Relaxed structures from a DFT study of a regular Si-O bond near the interface of Si4O5N2 on Si(001)

They can include metastable forms and reference structures, such as a clean host or a free molecule. Learned potentials proposed many of the starting structures, and made any amorphous part.

A reaction's end (H8N22O54Si154), relaxed in r2SCAN:
238
Lattice="11.5491 0 0 0 11.5491 0 -0.5436 -0.5228 28.8671" pbc="T T T"
O 10.911 7.285 0.168
O 3.304 11.324 0.322
O 0.395 11.35 0.299
Si 10.301 11.414 0.503
Si 9.297 3.838 0.565
O 5.148 6.021 0.589
Si 4.946 11.25 0.622
Si 2.198 3.555 0.657
Si 4.572 7.532 0.65
Si 5.196 3.278 0.824
Si 9.466 7.444 1.006
Si 2.272 7.585 1.011
Si 1.846 11.35 1.118
Si 9.561 1.787 1.809
O 5.554 8.068 1.837
Si 5.471 5.232 2.034
Si 1.793 5.524 2.02
Si 9.552 9.576 1.961
Si 5.486 1.453 2.133
Si 1.838 1.824 2.232
Si 9.377 5.51 2.225
Si 5.534 9.661 2.282
Si 1.817 9.42 2.374
Si 7.584 1.718 3.26
Si 11.352 1.858 3.409
Si 7.389 5.6 3.413
Si 11.403 5.556 3.424
Si 7.616 9.65 3.387
Si 3.649 5.558 3.503
Si 11.339 9.453 3.511
Si 3.698 1.722 3.628
Si 3.688 9.564 3.734
Si 7.495 3.647 4.731
Si 7.497 7.607 4.7
Si 7.582 -0.068 4.815
Si 11.354 7.496 4.808
Si 11.362 11.446 4.779
Si 3.698 3.684 4.912
Si 11.377 3.701 4.856
Si 3.697 7.511 4.869
Si 3.64 11.445 5.048
Si 9.406 7.531 6.132
Si 9.476 -0.107 6.189
Si 1.745 3.682 6.232
Si 5.643 3.671 6.212
Si 9.413 3.699 6.159
Si 1.734 7.533 6.181
Si 5.639 7.555 6.179
Si 1.666 11.435 6.248
Si 5.657 11.426 6.216
Si 5.647 5.626 7.547
Si 9.417 5.629 7.536
Si 1.707 9.475 7.529
Si 5.617 9.481 7.544
Si 9.443 9.478 7.504
Si 1.722 1.78 7.608
Si 5.625 1.766 7.589
Si 9.453 1.792 7.567
Si 1.744 5.628 7.572
Si 3.678 1.754 8.915
Si 7.535 1.761 8.94
Si 3.696 5.634 8.909
Si 7.532 5.632 8.944
Si 11.353 5.633 8.92
Si 3.648 9.498 8.862
Si 7.536 9.491 8.902
Si 11.356 9.486 8.898
Si 11.364 1.781 8.955
Si 3.66 7.6 10.244
Si -0.175 -0.16 10.307
Si 3.66 -0.167 10.276
Si 7.523 -0.159 10.314
Si -0.175 3.698 10.289
Si 3.683 3.679 10.254
Si 7.52 3.684 10.272
Si -0.174 7.589 10.267
Si 7.529 7.586 10.273
Si 9.437 3.649 11.612
Si 1.771 3.662 11.631
Si 5.594 3.688 11.623
Si 1.75 7.566 11.646
Si 9.46 7.613 11.62
Si 5.581 7.665 11.602
Si 1.765 -0.17 11.68
Si 5.564 -0.158 11.656
Si 9.455 -0.153 11.677
Si 9.478 5.622 12.832
Si 5.534 5.7 12.838
Si 5.562 1.762 13.011
Si 9.442 1.764 13.048
Si 1.761 5.595 12.952
Si 1.748 1.756 13.051
Si 1.803 9.466 13.076
Si 5.612 9.527 13.106
Si 9.448 9.497 13.071
Si 7.512 5.778 14.031
Si -0.21 5.457 14.23
Si 3.696 5.681 14.306
Si -0.184 1.708 14.429
Si 7.479 1.732 14.376
Si 3.674 1.813 14.432
Si -0.152 9.424 14.396
Si 3.711 9.464 14.527
Si 7.552 9.627 14.508
Si 7.324 3.868 15.281
Si -0.124 7.371 15.529
Si 7.521 7.548 15.579
Si 3.619 3.811 15.738
Si -0.193 -0.235 15.81
Si 3.729 -0.096 15.819
Si -0.261 3.628 15.796
Si 3.731 7.479 15.876
Si 7.612 -0.01 16.047
Si 9.07 3.867 16.734
Si 5.625 4.449 16.801
Si 9.477 7.086 16.761
Si 5.778 6.802 16.949
Si 1.683 6.88 16.936
Si 1.739 0.174 17.028
H 1.717 1.673 17.04
Si 1.714 4.371 17.051
Si 5.578 -0.035 17.311
N 9.305 5.429 17.413
Si 9.658 -0.057 17.472
O 8.312 2.76 17.767
O 5.373 10.118 18.216
O 6.054 3.957 18.346
O 1.369 7.823 18.254
N 5.651 1.351 18.427
H 10.935 3.102 18.388
N 9.733 7.652 18.394
O 2.01 3.707 18.536
O 6.287 6.978 18.506
O 9.412 10.224 18.451
O 10.219 1.059 18.557
Si 6.912 2.599 18.603
H 10.925 3.606 18.931
Si 9.695 6.038 18.944
Si 1.842 -0.054 19.365
Si 9.361 8.938 19.422
O 11.154 5.569 19.468
N 3.56 -0.097 19.61
O 3.424 8.673 19.555
Si 4.432 9.948 19.554
Si 1.819 8.376 19.7
Si 4.537 1.329 19.79
Si 7.128 7.055 19.893
N 1.039 1.482 19.954
Si 1.916 3.04 20.019
N 7.784 8.658 20.038
Si 10.859 1.307 20.051
O 7.416 2.309 20.105
N 8.488 5.926 20.126
N 1.19 9.988 20.059
N 3.475 2.527 20.572
O 1.388 7.124 20.724
O 10.37 9.016 20.748
O 7.558 -0.304 20.826
Si 0.457 5.737 20.838
O 5.403 9.714 20.826
O 10.607 -0.02 20.932
O 10.134 2.472 20.925
O 1.306 4.304 20.949
H 6.131 6.809 20.935
Si 7.007 9.744 21.088
Si 7.045 1.186 21.24
Si -0.102 10.178 21.184
N 5.364 1.167 21.341
Si 9.015 5.65 21.735
N 10.75 5.874 22.041
H 2.9 0.518 22.086
Si 3.874 1.612 22.073
O 8.623 4.16 22.226
Si 9.239 2.671 22.282
O 7.974 1.661 22.473
O 8.097 6.699 22.56
O 7.306 9.274 22.623
O 0.542 10.345 22.676
Si 7.225 7.814 23.327
O 5.638 7.422 23.371
O 3.942 2.047 23.645
O 10.158 2.46 23.583
Si 10.956 6.16 23.731
H 1.213 4.686 23.762
O 10.8 7.743 24.086
Si 1.005 10.885 24.162
H 7.071 4.378 24.34
N 0.859 5.457 24.314
O 3.223 8.093 24.339
O 2.511 -0.068 24.369
O 9.64 5.531 24.464
O 0.047 0.553 24.61
Si 4.703 7.512 24.69
Si 3.578 1.039 24.914
Si 10.487 1.669 24.948
N 7.832 7.747 24.928
N 0.875 9.488 25.137
N 7.104 4.951 25.172
Si 8.38 6.084 25.325
O 4.913 0.272 25.419
O 4.594 6.028 25.378
Si 10.904 8.756 25.355
O 9.786 9.916 25.438
Si 2.194 8.504 25.547
O 9.211 0.925 25.614
N 5.375 8.621 25.822
O 11.018 2.781 25.982
Si 1.347 5.548 25.969
Si 7.056 8.832 26.039
N 7.27 10.554 26.024
O 3.027 1.95 26.134
Si 5.728 5.145 26.169
O 1.805 7.077 26.216
Si 8.897 11.017 26.248
O 2.474 4.468 26.398
Si 5.929 -0.079 26.652
O 10.878 7.917 26.733
O 2.956 9.38 26.659
N 5.094 3.672 26.794
N 8.866 6.155 26.949
Si 3.4 3.285 27.015
N 0.003 5.255 27.013
Si 4.452 9.103 27.174
O 6.49 1.3 27.299
Si -0.393 3.615 27.352
O 6.29 6.035 27.418
Si 10.456 6.51 27.431
O 7.449 8.383 27.558
O 9.219 11.008 27.841
Si 6.077 2.753 27.926
N 5.098 10.541 27.88
Si 7.622 6.796 27.952
O 0.72 2.83 28.208
O 4.375 7.888 28.221
O 9.884 3.59 28.315
O 7.428 3.449 28.477
H 1.208 7.307 28.524
N 3.19 2.983 28.73

A reaction's end (H8N22O54Si154), relaxed in r2SCAN:
238
Lattice="11.5491 0 0 0 11.5491 0 -0.5436 -0.5228 28.8671" pbc="T T T"
O 10.912 7.285 0.169
O 3.304 11.324 0.323
O 0.395 11.351 0.3
Si 10.301 11.414 0.505
Si 9.298 3.839 0.566
O 5.148 6.021 0.59
Si 4.947 11.251 0.623
Si 2.198 3.556 0.659
Si 4.572 7.533 0.652
Si 5.196 3.279 0.825
Si 9.466 7.445 1.007
Si 2.272 7.586 1.012
Si 1.846 11.351 1.119
Si 9.561 1.787 1.81
O 5.554 8.069 1.838
Si 5.471 5.232 2.035
Si 1.793 5.525 2.022
Si 9.552 9.577 1.962
Si 5.486 1.454 2.135
Si 1.838 1.825 2.233
Si 9.377 5.511 2.226
Si 5.534 9.661 2.284
Si 1.817 9.421 2.375
Si 7.584 1.719 3.261
Si 11.352 1.858 3.41
Si 7.389 5.601 3.414
Si 11.402 5.557 3.425
Si 7.615 9.651 3.388
Si 3.649 5.559 3.504
Si 11.339 9.453 3.512
Si 3.697 1.722 3.63
Si 3.688 9.565 3.736
Si 7.495 3.647 4.733
Si 7.497 7.607 4.701
Si 7.582 -0.067 4.816
Si 11.354 7.496 4.809
Si 11.361 11.447 4.78
Si 3.698 3.685 4.913
Si 11.377 3.702 4.857
Si 3.697 7.512 4.87
Si 3.64 11.446 5.049
Si 9.405 7.531 6.133
Si 1.665 -0.114 6.25
Si 9.476 -0.106 6.19
Si 1.744 3.682 6.234
Si 5.642 3.671 6.213
Si 9.413 3.7 6.16
Si 1.734 7.533 6.182
Si 5.639 7.555 6.18
Si 5.657 11.427 6.217
Si 5.647 5.627 7.548
Si 9.417 5.629 7.537
Si 1.707 9.475 7.53
Si 5.617 9.482 7.545
Si 9.443 9.478 7.506
Si 1.722 1.781 7.609
Si 5.625 1.767 7.59
Si 9.453 1.793 7.568
Si 1.743 5.629 7.573
Si 3.678 1.754 8.916
Si 7.535 1.761 8.941
Si 3.696 5.635 8.911
Si 7.531 5.632 8.945
Si 11.353 5.634 8.921
Si 3.648 9.499 8.863
Si 7.536 9.492 8.903
Si 11.356 9.487 8.899
Si 11.363 1.781 8.956
Si 3.66 7.601 10.245
Si -0.175 -0.16 10.308
Si 3.66 -0.167 10.277
Si 7.523 -0.159 10.315
Si -0.175 3.699 10.29
Si 3.683 3.679 10.255
Si 7.52 3.685 10.273
Si -0.174 7.59 10.268
Si 7.529 7.587 10.274
Si 9.437 3.649 11.613
Si 1.771 3.662 11.632
Si 5.594 3.688 11.624
Si 1.75 7.567 11.647
Si 9.46 7.613 11.621
Si 5.581 7.666 11.603
Si 1.765 -0.169 11.681
Si 5.564 -0.157 11.657
Si 9.454 -0.153 11.678
Si 9.478 5.622 12.833
Si 5.534 5.701 12.839
Si 5.562 1.762 13.012
Si 9.441 1.764 13.048
Si 1.762 5.596 12.953
Si 1.748 1.756 13.052
Si 1.803 9.467 13.077
Si 5.612 9.527 13.107
Si 9.448 9.498 13.072
Si 7.512 5.779 14.032
Si -0.21 5.457 14.231
Si 3.696 5.681 14.307
Si -0.184 1.708 14.43
Si 7.479 1.733 14.376
Si 3.674 1.814 14.433
Si -0.152 9.425 14.397
Si 3.711 9.464 14.528
Si 7.552 9.627 14.509
Si 7.325 3.868 15.282
Si -0.124 7.371 15.53
Si 7.521 7.548 15.58
Si 3.62 3.811 15.739
Si -0.193 -0.234 15.811
Si 3.729 -0.096 15.82
Si -0.261 3.629 15.796
Si 3.731 7.48 15.877
Si 7.612 -0.01 16.047
Si 9.071 3.867 16.735
Si 5.626 4.449 16.802
Si 9.478 7.085 16.761
Si 5.779 6.802 16.95
Si 1.683 6.88 16.937
Si 1.739 0.175 17.029
H 1.716 1.674 17.041
Si 1.714 4.371 17.052
Si 5.578 -0.035 17.311
N 9.305 5.429 17.414
Si 9.658 -0.057 17.473
O 8.313 2.76 17.768
O 5.374 10.118 18.216
O 6.055 3.957 18.347
O 1.37 7.823 18.254
N 5.652 1.351 18.428
H 10.935 3.102 18.389
N 9.734 7.652 18.395
O 2.01 3.707 18.537
O 6.287 6.977 18.507
O 9.412 10.223 18.451
O 10.22 1.059 18.559
Si 6.913 2.599 18.604
H 10.924 3.605 18.932
Si 9.696 6.037 18.945
Si 1.842 -0.054 19.366
Si 9.362 8.937 19.423
O 11.155 5.568 19.469
N 3.561 -0.097 19.611
O 3.424 8.672 19.555
Si 4.432 9.948 19.555
Si 1.819 8.376 19.7
Si 4.537 1.33 19.791
Si 7.129 7.055 19.894
N 1.039 1.482 19.955
Si 1.917 3.04 20.02
N 7.785 8.657 20.039
Si 10.859 1.306 20.052
O 7.416 2.309 20.106
N 8.488 5.926 20.127
N 1.191 9.988 20.06
N 3.475 2.527 20.573
O 1.388 7.124 20.725
O 10.37 9.015 20.748
O 7.559 -0.304 20.826
Si 0.458 5.737 20.839
O 5.404 9.714 20.826
O 10.608 -0.021 20.933
O 10.135 2.472 20.927
O 1.306 4.304 20.95
H 6.131 6.809 20.936
Si 7.007 9.744 21.089
Si 7.045 1.186 21.241
Si -0.101 10.177 21.185
N 5.365 1.167 21.342
Si 9.016 5.65 21.735
N 10.751 5.875 22.042
H 2.9 0.518 22.087
Si 3.874 1.612 22.074
O 8.623 4.16 22.226
Si 9.239 2.671 22.283
O 7.975 1.661 22.474
O 8.097 6.699 22.561
O 7.306 9.274 22.624
O 0.543 10.344 22.676
Si 7.225 7.814 23.328
O 5.638 7.422 23.372
O 3.942 2.047 23.646
O 10.158 2.461 23.585
Si 10.956 6.16 23.732
H 1.215 4.688 23.763
O 10.8 7.744 24.086
Si 1.005 10.885 24.162
H 7.071 4.379 24.341
N 0.859 5.458 24.315
O 3.223 8.093 24.34
O 2.511 -0.068 24.37
O 9.64 5.531 24.465
O 0.047 0.553 24.61
Si 4.703 7.512 24.692
Si 3.578 1.04 24.915
Si 10.487 1.669 24.949
N 7.832 7.747 24.929
N 0.875 9.488 25.138
N 7.104 4.952 25.173
Si 8.38 6.084 25.326
O 4.913 0.272 25.42
O 4.594 6.028 25.379
Si 10.904 8.757 25.356
O 9.786 9.916 25.439
Si 2.194 8.504 25.548
O 9.211 0.926 25.616
N 5.375 8.621 25.824
O 11.02 2.78 25.983
Si 1.347 5.548 25.97
Si 7.056 8.832 26.04
N 7.27 10.555 26.025
O 3.027 1.951 26.135
Si 5.728 5.145 26.17
O 1.805 7.077 26.217
Si 8.897 11.017 26.249
O 2.474 4.469 26.4
Si 5.929 -0.079 26.654
O 10.879 7.917 26.733
O 2.956 9.38 26.66
N 5.094 3.672 26.795
Si 3.4 3.285 27.016
N 0.003 5.255 27.014
N 8.867 6.156 26.95
Si 4.452 9.103 27.175
O 6.49 1.3 27.3
Si -0.393 3.615 27.353
O 6.29 6.035 27.419
Si 10.456 6.51 27.432
O 7.45 8.383 27.558
O 9.219 11.008 27.842
Si 6.077 2.753 27.928
N 5.098 10.541 27.881
Si 7.622 6.796 27.953
O 0.721 2.83 28.209
O 4.375 7.889 28.222
O 9.884 3.59 28.315
O 7.428 3.45 28.479
H 1.208 7.307 28.525
N 3.19 2.983 28.731

A reaction's end (H8N22O54Si154), relaxed in r2SCAN:
238
Lattice="11.5491 0 0 0 11.5491 0 -0.5436 -0.5228 28.8671" pbc="T T T"
O 10.926 7.292 0.143
O 3.327 11.334 0.314
O 0.423 11.359 0.284
Si 10.328 11.419 0.486
Si 9.312 3.843 0.551
O 5.179 6.034 0.584
Si 4.597 7.543 0.644
Si 4.969 11.26 0.615
Si 2.193 3.574 0.655
Si 5.201 3.296 0.826
Si 9.487 7.454 0.991
Si 2.297 7.597 1.004
Si 1.87 11.361 1.11
Si 9.591 1.793 1.795
O 5.585 8.083 1.824
Si 5.502 5.247 2.029
Si 1.813 5.54 2.019
Si 9.587 9.585 1.951
Si 5.512 1.465 2.122
Si 1.861 1.835 2.225
Si 9.412 5.52 2.21
Si 5.567 9.674 2.273
Si 1.85 9.433 2.368
Si 7.617 1.732 3.244
Si 11.382 1.865 3.404
Si 7.427 5.613 3.4
Si 11.431 5.572 3.421
Si 7.652 9.663 3.375
Si 3.68 5.573 3.494
Si 11.374 9.464 3.506
Si 3.727 1.735 3.618
Si 3.724 9.578 3.727
Si 7.54 3.66 4.716
Si 7.543 7.619 4.688
Si 7.629 -0.052 4.799
Si 11.418 3.713 4.847
Si 11.397 7.511 4.808
Si 11.407 11.457 4.778
Si 3.741 3.698 4.901
Si 3.741 7.525 4.862
Si 3.685 -0.089 5.04
Si 9.457 3.713 6.148
Si 9.449 7.546 6.127
Si 1.717 -0.104 6.25
Si 5.709 -0.102 6.2
Si 9.52 -0.092 6.18
Si 1.79 3.696 6.222
Si 5.692 3.688 6.196
Si 1.783 7.546 6.18
Si 5.689 7.569 6.167
Si 5.705 5.64 7.535
Si 9.468 5.641 7.527
Si 1.775 9.485 7.535
Si 5.685 9.503 7.523
Si 9.498 9.494 7.497
Si 1.781 1.798 7.602
Si 5.687 1.787 7.575
Si 9.507 1.809 7.557
Si 1.797 5.638 7.568
Si -0.129 1.798 8.943
Si 3.746 1.783 8.902
Si 7.594 1.781 8.932
Si -0.145 5.644 8.912
Si 3.759 5.646 8.9
Si 7.587 5.644 8.939
Si -0.136 9.502 8.888
Si 3.737 9.517 8.855
Si 7.595 9.509 8.896
Si 3.765 7.613 10.23
Si -0.109 -0.142 10.293
Si 3.747 -0.136 10.258
Si 7.591 -0.138 10.305
Si -0.117 3.71 10.285
Si 3.761 3.699 10.257
Si 7.585 3.699 10.274
Si -0.116 7.603 10.252
Si 7.597 7.601 10.264
Si 1.848 -0.135 11.642
Si 1.838 3.689 11.616
Si 5.672 3.701 11.643
Si 9.5 3.663 11.618
Si 1.839 7.615 11.585
Si 5.674 7.641 11.624
Si 9.522 7.631 11.616
Si 5.641 -0.13 11.655
Si 9.525 -0.135 11.667
Si 9.561 5.641 12.831
Si 1.893 5.664 12.878
Si 5.687 5.684 12.909
Si 1.825 1.774 13.03
Si 5.654 1.778 13.039
Si 1.871 9.503 13.025
Si 9.495 1.771 13.053
Si 5.668 9.535 13.072
Si 9.495 9.521 13.063
Si -0.058 5.589 14.136
Si 7.67 5.705 14.155
Si 3.783 5.688 14.287
Si -0.076 9.501 14.35
Si -0.11 1.75 14.401
Si 7.562 1.714 14.435
Si 3.741 1.819 14.43
Si 3.763 9.458 14.482
Si 7.574 9.642 14.483
Si 7.633 3.786 15.489
Si 0.004 7.471 15.495
Si 0.056 3.763 15.622
Si 7.634 7.597 15.577
Si 3.774 3.821 15.726
Si -0.178 -0.187 15.802
Si 3.716 -0.122 15.784
Si 3.825 7.488 15.848
Si 7.569 -0.06 16.096
Si 9.592 4.064 16.713
Si 5.788 4.444 16.776
Si 9.623 7.299 16.77
Si 5.876 6.809 16.907
Si 1.787 6.892 16.907
Si 1.748 0.168 17.026
Si 1.883 4.396 17.04
H 1.778 1.663 17.081
N 9.456 5.652 17.302
Si 5.453 -0.116 17.365
Si 9.626 -0.103 17.448
O 7.732 2.007 17.709
H 9.72 3.333 17.991
H 8.618 2.094 18.103
O 1.392 7.783 18.233
O 5.201 10.052 18.27
O 5.979 3.913 18.355
O 10.09 1.119 18.52
N 5.317 1.255 18.514
O 1.963 3.69 18.536
O 6.285 6.984 18.489
N 9.838 7.743 18.462
O 9.441 10.266 18.537
Si 6.539 2.443 18.702
Si 9.73 6.094 18.905
Si 1.729 -0.126 19.36
O 11.112 5.438 19.439
Si 9.347 8.972 19.496
Si 4.318 9.862 19.648
Si 1.726 8.317 19.713
O 3.337 8.578 19.686
N 3.394 -0.228 19.779
Si 4.335 1.195 19.92
N 0.939 1.456 19.903
Si 7.119 7.064 19.873
Si 10.766 1.297 20.023
Si 1.835 3.002 20.009
N 7.743 8.681 20.026
N 1.045 9.922 20.023
N 8.491 5.949 20.067
O 7.133 2.339 20.194
N 3.36 2.478 20.628
O 1.28 7.064 20.71
O 7.434 -0.283 20.842
Si 0.387 5.661 20.816
O 10.54 -0.02 20.921
O 10.005 2.463 20.865
H 6.126 6.789 20.911
O 10.261 9.032 20.887
O 5.348 9.65 20.872
O 1.242 4.243 20.963
Si 6.952 9.739 21.099
Si -0.169 10.179 21.217
Si 6.879 1.175 21.324
N 5.199 1.07 21.466
Si 8.977 5.637 21.69
N 10.701 5.832 22.022
H 2.68 0.612 22.204
Si 3.73 1.629 22.168
O 8.55 4.157 22.19
Si 9.153 2.663 22.259
O 7.88 1.667 22.497
O 8.077 6.697 22.524
O 7.296 9.272 22.625
O 0.54 10.388 22.669
Si 7.218 7.806 23.315
O 5.631 7.412 23.362
O 10.109 2.44 23.536
O 3.861 2.091 23.724
H 1.208 4.688 23.73
Si 10.93 6.144 23.705
O 10.787 7.733 24.05
Si 1 10.895 24.17
H 7.052 4.382 24.329
N 0.84 5.449 24.287
O 3.221 8.098 24.326
O 2.508 -0.082 24.43
O 9.622 5.521 24.452
O 0.044 0.573 24.595
Si 4.699 7.515 24.682
Si 10.47 1.679 24.917
N 7.828 7.74 24.915
Si 3.557 1.041 24.974
N 0.865 9.48 25.116
N 7.092 4.949 25.165
Si 8.369 6.078 25.318
Si 10.893 8.747 25.321
O 4.921 0.292 25.421
O 4.587 6.035 25.378
O 9.783 9.916 25.405
Si 2.188 8.503 25.533
O 9.208 0.927 25.599
N 5.374 8.629 25.808
O 11.014 2.794 25.943
Si 1.341 5.543 25.941
Si 7.056 8.834 26.026
N 7.275 10.557 26.016
O 3.017 1.924 26.213
Si 5.72 5.149 26.166
O 1.8 7.071 26.191
Si 8.905 11.016 26.231
O 2.469 4.46 26.371
Si 5.941 -0.07 26.649
O 10.869 7.91 26.699
O 2.95 9.374 26.651
N 5.089 3.676 26.793
N 8.863 6.15 26.94
Si 3.396 3.296 27.03
N 0.001 5.254 26.989
Si 4.451 9.111 27.161
O 6.501 1.307 27.301
Si -0.392 3.613 27.325
O 6.292 6.041 27.41
Si 10.456 6.507 27.408
O 7.454 8.385 27.543
O 9.246 11.002 27.82
Si 6.078 2.76 27.927
Si 7.625 6.8 27.945
N 5.104 10.546 27.867
O 0.724 2.843 28.195
O 4.386 7.898 28.211
O 9.877 3.576 28.274
O 7.425 3.458 28.489
H 1.23 7.315 28.516
N 3.191 3.02 28.746

A reaction's end (H8N22O54Si154), relaxed in HSE06:
238
Lattice="11.5491 0 0 0 11.5491 0 -0.5436 -0.5228 28.8671" pbc="T T T"
O 10.913 7.274 0.165
O 3.298 11.317 0.341
O 0.389 11.35 0.324
Si 10.298 11.412 0.524
Si 9.299 3.826 0.57
O 5.149 6.027 0.61
Si 4.939 11.246 0.629
Si 2.198 3.561 0.665
Si 4.572 7.536 0.675
Si 5.181 3.286 0.829
Si 9.472 7.44 1.001
Si 2.273 7.581 1.038
Si 1.842 11.349 1.134
Si 9.565 1.785 1.828
O 5.553 8.072 1.859
Si 5.466 5.234 2.048
Si 1.799 5.52 2.042
Si 9.556 9.57 1.971
Si 5.48 1.457 2.135
Si 1.843 1.827 2.241
Si 9.38 5.507 2.226
Si 5.532 9.663 2.296
Si 1.816 9.421 2.391
Si 7.581 1.717 3.265
Si 11.357 1.858 3.42
Si 7.392 5.597 3.42
Si 11.401 5.553 3.433
Si 7.618 9.648 3.394
Si 3.65 5.56 3.52
Si 11.337 9.45 3.525
Si 3.7 1.722 3.638
Si 3.688 9.566 3.747
Si 7.496 3.644 4.737
Si 7.499 7.605 4.704
Si 7.583 -0.068 4.819
Si 11.354 7.492 4.817
Si 11.363 11.447 4.786
Si 3.702 3.683 4.922
Si 11.378 3.701 4.866
Si 3.698 7.513 4.88
Si 3.642 11.448 5.058
Si 9.405 7.529 6.137
Si 9.477 -0.106 6.193
Si 1.747 3.682 6.239
Si 5.646 3.67 6.219
Si 9.413 3.698 6.165
Si 1.735 7.532 6.188
Si 5.643 7.554 6.185
Si 5.66 11.425 6.221
Si 1.666 -0.114 6.255
Si 9.418 5.628 7.54
Si 1.708 9.475 7.532
Si 5.62 9.482 7.548
Si 9.445 9.478 7.506
Si 1.723 1.78 7.612
Si 5.628 1.765 7.594
Si 9.455 1.792 7.571
Si 1.746 5.628 7.578
Si 5.65 5.626 7.551
Si 3.68 1.753 8.916
Si 7.538 1.759 8.943
Si 3.699 5.635 8.912
Si 7.534 5.632 8.947
Si 11.354 5.633 8.922
Si 3.65 9.498 8.863
Si 7.54 9.492 8.904
Si 11.357 9.487 8.899
Si 11.365 1.78 8.957
Si 3.662 7.601 10.244
Si -0.173 -0.161 10.307
Si 3.662 -0.168 10.277
Si 7.526 -0.16 10.316
Si -0.173 3.699 10.289
Si 3.685 3.678 10.252
Si 7.523 3.684 10.271
Si -0.173 7.59 10.265
Si 7.532 7.587 10.273
Si 9.439 3.649 11.61
Si 1.773 3.663 11.628
Si 5.597 3.686 11.619
Si 1.751 7.568 11.643
Si 9.463 7.615 11.618
Si 5.582 7.667 11.598
Si 1.766 -0.169 11.679
Si 5.567 -0.159 11.655
Si 9.457 -0.153 11.677
Si 9.483 5.623 12.826
Si 5.536 5.699 12.828
Si 1.764 5.597 12.947
Si 1.749 1.758 13.047
Si 5.565 1.762 13.007
Si 9.444 1.766 13.044
Si 1.804 9.466 13.073
Si 5.614 9.526 13.103
Si 9.449 9.498 13.07
Si 7.513 5.779 14.017
Si -0.206 5.459 14.226
Si 3.701 5.679 14.295
Si -0.182 1.713 14.424
Si 7.482 1.733 14.369
Si 3.676 1.814 14.425
Si -0.151 9.426 14.393
Si 3.713 9.461 14.521
Si 7.553 9.629 14.505
Si 7.33 3.871 15.27
Si -0.121 7.37 15.527
Si 7.525 7.543 15.566
Si 3.622 3.813 15.726
Si -0.192 -0.229 15.801
Si 3.727 -0.096 15.808
Si -0.26 3.634 15.791
Si 3.74 7.472 15.863
Si 7.61 -0.007 16.041
Si 9.07 3.871 16.729
Si 5.629 4.45 16.784
Si 9.477 7.079 16.754
Si 5.787 6.8 16.94
Si 1.694 6.876 16.922
Si 1.739 0.191 17.014
H 1.72 1.691 17.006
Si 1.718 4.372 17.039
Si 5.57 -0.028 17.305
N 9.305 5.43 17.413
Si 9.658 -0.053 17.462
O 8.301 2.757 17.745
O 1.397 7.818 18.241
O 5.365 10.13 18.208
O 6.05 3.952 18.326
N 5.642 1.358 18.415
H 10.929 3.097 18.382
N 9.724 7.654 18.384
O 9.414 10.222 18.429
O 2.011 3.713 18.525
O 6.299 6.982 18.494
O 10.218 1.057 18.553
Si 6.906 2.598 18.586
H 10.924 3.608 18.922
Si 9.69 6.044 18.942
Si 1.843 -0.044 19.351
Si 9.363 8.945 19.409
O 11.145 5.573 19.47
Si 4.431 9.96 19.549
N 3.559 -0.088 19.599
O 3.43 8.682 19.556
Si 1.828 8.38 19.687
Si 4.534 1.338 19.779
N 1.04 1.49 19.938
Si 7.134 7.069 19.884
Si 10.864 1.308 20.042
Si 1.915 3.049 20.007
N 7.789 8.671 20.031
N 1.198 9.993 20.041
O 7.413 2.304 20.084
N 8.488 5.941 20.127
N 3.47 2.531 20.564
O 1.387 7.131 20.71
O 10.379 9.026 20.724
O 7.556 -0.299 20.841
Si 0.456 5.747 20.831
O 5.406 9.727 20.815
O 10.625 -0.02 20.921
O 10.138 2.459 20.931
O 1.306 4.315 20.935
H 6.13 6.829 20.924
Si 7.006 9.749 21.086
Si 7.04 1.194 21.228
Si -0.089 10.179 21.169
N 5.361 1.18 21.324
Si 9.019 5.66 21.734
N 10.753 5.893 22.039
H 2.903 0.515 22.075
Si 3.872 1.614 22.061
O 8.645 4.165 22.213
Si 9.239 2.67 22.281
O 7.959 1.682 22.461
O 8.085 6.695 22.559
O 7.294 9.265 22.616
O 0.551 10.339 22.663
Si 7.213 7.81 23.324
O 5.628 7.421 23.375
O 3.948 2.037 23.635
O 10.137 2.443 23.593
H 1.227 4.714 23.744
Si 10.951 6.167 23.731
O 10.793 7.745 24.098
Si 1.003 10.879 24.151
N 0.847 5.456 24.314
O 3.224 8.081 24.348
O 2.501 -0.057 24.36
H 7.074 4.372 24.351
O 9.631 5.54 24.452
O 0.033 0.535 24.598
Si 4.703 7.507 24.7
Si 3.579 1.038 24.907
N 7.817 7.747 24.925
Si 10.481 1.652 24.953
N 0.878 9.482 25.13
N 7.107 4.951 25.177
Si 8.376 6.091 25.319
O 4.902 0.258 25.419
O 4.606 6.025 25.386
Si 10.908 8.753 25.368
Si 2.191 8.491 25.55
O 9.782 9.901 25.474
O 9.213 0.907 25.63
N 5.368 8.616 25.834
O 11.02 2.756 25.99
Si 1.34 5.539 25.966
Si 7.048 8.829 26.044
N 7.263 10.551 26.04
O 3.041 1.957 26.124
Si 5.736 5.144 26.177
O 1.801 7.065 26.215
Si 8.893 11.007 26.273
O 2.47 4.463 26.392
Si 5.914 -0.087 26.657
O 10.898 7.907 26.739
O 2.95 9.36 26.667
N 5.095 3.676 26.803
N 8.872 6.165 26.939
Si 3.402 3.288 27.013
N -0.005 5.241 27.007
Si 4.444 9.094 27.186
O 6.46 1.294 27.303
Si -0.402 3.602 27.353
O 6.302 6.026 27.428
Si 10.46 6.503 27.429
O 7.447 8.378 27.557
Si 6.066 2.747 27.936
Si 7.631 6.796 27.947
N 5.085 10.535 27.887
O 9.211 11.006 27.865
O 0.706 2.838 28.23
O 4.37 7.894 28.247
O 9.868 3.577 28.304
O 7.419 3.418 28.503
H 1.214 7.285 28.546
N 3.183 2.99 28.727
